Relaxed structures: I-42d CuPN2(100) on R-3m Sb2Te3(0001)

1 cell of CuPN2(100) on 2 of Sb2Te3(0001), with [010] along [1-210]; the film is strained by −3.3% and −3.8% in the plane and +3.7% along its normal. The learned potential PET-MAD placed the film on the substrate, for up to three pairs of terminations. DFT then relaxed up to 6 Å on each side of the interface, with the rest of the substrate held and the rest of the film rigid, and the same atoms of each slab alone.

The interface (16 Cu, 32 N, 16 P, 12 Sb and 18 Te atoms), relaxed in r2SCAN+rVV10:
94
Lattice="4.2821 0 0 0 7.4168 0 0 0 64" pbc="T T F"
Te 0.005 0 7.552
Te 2.146 3.709 7.552
Sb 2.145 1.239 9.243
Sb 0.004 4.948 9.243
Te 0.002 2.474 11.215
Te 2.143 6.183 11.215
Sb 0 0 13.183
Sb 2.141 3.708 13.183
Te 2.141 1.236 14.884
Te 0 4.944 14.884
Te 0 2.472 17.913
Te 2.141 6.181 17.913
Sb 0 0 19.614
Sb 2.141 3.708 19.614
Te 2.141 1.236 21.588
Te 0 4.944 21.588
Sb 0 2.472 23.562
Sb 2.141 6.181 23.562
Te 0 0 25.263
Te 2.141 3.708 25.263
Te 2.141 1.236 28.292
Te 0 4.944 28.292
Sb 0 2.472 29.993
Sb 2.141 6.181 29.993
Te 4.278 7.387 31.937
Te 2.149 3.719 32.003
Sb 2.159 1.184 33.924
Sb 4.236 4.91 33.981
Te 4.264 2.417 35.584
Te 2.152 6.199 35.728
P 2.337 3.121 37.892
Cu 2.597 7.073 38.11
N 2.076 1.563 38.276
Cu 0.468 2.266 38.954
N 3.421 3.736 39.023
N 4.169 0.19 39.139
N 1.733 5.7 39.415
Cu 2.785 1.215 40.133
P 2.769 4.69 40.161
P 0.621 6.618 40.157
N 3.885 5.599 40.977
N 2.019 3.807 41.34
N 1.394 0.105 41.353
N 3.818 1.94 41.721
Cu 2.781 6.506 42.422
P 0.624 1.017 42.468
P 2.758 2.907 42.458
Cu 0.645 4.788 42.452
N 1.684 1.966 43.266
N 4.182 0.091 43.631
N 3.499 3.805 43.63
N 1.699 5.656 44.024
Cu 2.773 1.08 44.786
Cu 0.632 2.817 44.786
P 2.769 4.702 44.786
P 0.63 6.609 44.786
N 3.839 5.657 45.548
N 1.358 0.096 45.939
N 2.041 3.8 45.939
N 3.84 1.947 46.332
P 0.628 0.994 47.095
P 2.771 2.901 47.095
Cu 0.632 4.788 47.094
Cu 2.773 6.525 47.094
N 1.698 1.949 47.856
N 4.182 0.091 48.248
N 3.499 3.805 48.247
N 1.699 5.656 48.64
Cu 2.773 1.08 49.402
Cu 0.632 2.817 49.403
P 2.769 4.702 49.403
P 0.63 6.609 49.403
N 3.839 5.657 50.164
N 1.358 0.096 50.555
N 2.041 3.8 50.556
N 3.837 1.934 50.906
P 0.62 0.996 51.729
P 2.788 2.89 51.721
Cu 0.632 4.757 51.724
Cu 2.812 6.593 51.711
N 1.702 1.948 52.446
N 3.528 3.803 52.816
N 4.174 0.118 52.868
N 1.733 5.704 53.123
P 2.743 4.716 53.971
P 0.663 6.604 53.985
Cu 1.092 2.441 54.206
N 3.874 5.63 54.719
N 2.089 3.868 55.163
N 1.406 7.403 55.178
Cu 2.87 1.149 55.393
Cu 0.079 4.032 55.706
N 0.09 2.14 55.91
P 0.628 0.725 56.491

The strained slab of I-42d CuPN2(100) alone (16 Cu, 32 N and 16 P atoms), relaxed in r2SCAN+rVV10:
64
Lattice="4.2821 0 0 0 7.4168 0 0 0 32" pbc="T T F"
P 2.518 3.193 6.569
N 2.18 1.674 7.037
Cu 2.358 7.229 7.246
Cu 0.595 2.479 7.64
N 3.476 3.822 7.822
N 4.233 0.161 7.895
N 1.73 5.69 8.266
Cu 2.981 1.46 8.887
P 2.797 4.701 8.999
P 0.619 6.629 9.013
N 3.881 5.623 9.832
N 1.392 0.11 10.193
N 2.033 3.793 10.153
N 3.834 1.954 10.57
P 0.638 1.014 11.305
P 2.763 2.914 11.303
Cu 0.669 4.78 11.291
Cu 2.779 6.532 11.274
N 1.692 1.973 12.106
N 4.184 0.1 12.472
N 3.501 3.814 12.471
N 1.701 5.665 12.864
Cu 2.775 1.089 13.627
Cu 0.634 2.826 13.627
P 2.771 4.711 13.627
P 0.632 6.618 13.627
N 3.841 5.666 14.389
N 1.36 0.106 14.78
N 2.043 3.809 14.78
N 3.842 1.957 15.173
P 0.63 1.003 15.936
P 2.773 2.91 15.936
Cu 0.634 4.797 15.935
Cu 2.775 6.534 15.935
N 1.7 1.958 16.697
N 4.184 0.1 17.089
N 3.501 3.814 17.088
N 1.701 5.665 17.481
Cu 2.775 1.089 18.243
Cu 0.634 2.826 18.244
P 2.771 4.711 18.244
P 0.632 6.618 18.244
N 3.841 5.666 19.005
N 1.36 0.106 19.396
N 2.043 3.809 19.397
N 3.839 1.944 19.747
P 0.622 1.006 20.57
P 2.79 2.9 20.562
Cu 0.634 4.767 20.565
Cu 2.814 6.602 20.552
N 1.704 1.957 21.287
N 4.176 0.128 21.709
N 3.53 3.812 21.657
N 1.735 5.713 21.964
P 2.745 4.726 22.812
P 0.664 6.614 22.826
Cu 1.094 2.45 23.047
N 3.876 5.639 23.56
N 2.091 3.877 24.004
N 1.408 7.412 24.02
Cu 2.871 1.159 24.234
Cu 0.081 4.041 24.547
N 0.092 2.15 24.751
P 0.63 0.734 25.332
